Relaxed structures from a DFT study of Nb on Pt's site in Pt (Fm-3m)

They can include metastable forms and reference structures, such as a clean host or a free molecule. Learned potentials proposed many of the starting structures, and made any amorphous part.

A periodic cell (NbPt107, net moment 22 μB), relaxed in r2SCAN:
108
Lattice="0 0 11.821 11.821 0 0 0 11.821 0" pbc="T T T"
Pt 0.022 0 0
Pt 3.919 0 0
Nb 7.881 0 0
Pt 5.934 1.947 0
Pt 9.828 1.947 0
Pt 1.97 1.979 0
Pt 0.009 3.949 0
Pt 3.932 3.949 0
Pt 7.881 3.962 0
Pt 1.97 5.91 0
Pt 5.902 5.91 0
Pt 9.86 5.91 0
Pt 0.009 7.872 0
Pt 3.932 7.872 0
Pt 7.881 7.859 0
Pt 1.97 9.842 0
Pt 5.934 9.874 0
Pt 9.828 9.874 0
Pt 5.934 0 1.947
Pt 9.828 0 1.947
Pt 7.881 1.947 1.947
Pt 7.881 9.874 1.947
Pt 1.97 0 1.979
Pt 3.948 1.964 1.964
Pt 11.813 1.964 1.964
Pt 1.97 3.939 1.973
Pt 5.917 3.933 1.964
Pt 9.844 3.933 1.964
Pt -0.001 5.91 1.973
Pt 3.941 5.91 1.973
Pt 7.881 5.91 1.979
Pt 1.97 7.882 1.973
Pt 5.917 7.888 1.964
Pt 9.844 7.888 1.964
Pt 3.948 9.857 1.964
Pt 11.813 9.857 1.964
Pt 0.009 0 3.949
Pt 3.932 0 3.949
Pt 1.97 1.973 3.939
Pt 5.917 1.964 3.933
Pt 9.844 1.964 3.933
Pt 3.946 3.935 3.935
Pt 7.881 3.949 3.949
Pt 11.815 3.935 3.935
Pt 1.97 5.91 3.94
Pt 5.908 5.91 3.939
Pt 9.854 5.91 3.939
Pt 3.946 7.886 3.935
Pt 7.881 7.872 3.949
Pt 11.815 7.886 3.935
Pt 1.97 9.848 3.939
Pt 5.917 9.857 3.933
Pt 9.844 9.857 3.933
Pt 7.881 0 3.962
Pt 1.97 0 5.91
Pt 5.902 0 5.91
Pt 9.86 0 5.91
Pt -0.001 1.973 5.91
Pt 3.941 1.973 5.91
Pt 7.881 1.979 5.91
Pt 1.97 3.94 5.91
Pt 5.908 3.939 5.91
Pt 9.854 3.939 5.91
Pt 0 5.91 5.91
Pt 3.94 5.91 5.91
Pt 7.881 5.91 5.91
Pt 1.97 7.881 5.91
Pt 5.908 7.882 5.91
Pt 9.854 7.882 5.91
Pt -0.001 9.848 5.91
Pt 3.941 9.848 5.91
Pt 7.881 9.842 5.91
Pt 0.009 0 7.872
Pt 3.932 0 7.872
Pt 7.881 0 7.859
Pt 1.97 1.973 7.882
Pt 5.917 1.964 7.888
Pt 9.844 1.964 7.888
Pt 3.946 3.935 7.886
Pt 7.881 3.949 7.872
Pt 11.815 3.935 7.886
Pt 1.97 5.91 7.881
Pt 5.908 5.91 7.882
Pt 9.854 5.91 7.882
Pt 3.946 7.886 7.886
Pt 7.881 7.872 7.872
Pt 11.815 7.886 7.886
Pt 1.97 9.848 7.882
Pt 5.917 9.857 7.888
Pt 9.844 9.857 7.888
Pt 1.97 0 9.842
Pt 1.97 3.939 9.848
Pt -0.001 5.91 9.848
Pt 3.941 5.91 9.848
Pt 7.881 5.91 9.842
Pt 1.97 7.882 9.848
Pt 5.934 0 9.874
Pt 9.828 0 9.874
Pt 7.881 1.947 9.874
Pt 3.948 1.964 9.857
Pt 11.813 1.964 9.857
Pt 5.917 3.933 9.857
Pt 9.844 3.933 9.857
Pt 5.917 7.888 9.857
Pt 9.844 7.888 9.857
Pt 3.948 9.857 9.857
Pt 7.881 9.874 9.874
Pt 11.813 9.857 9.857
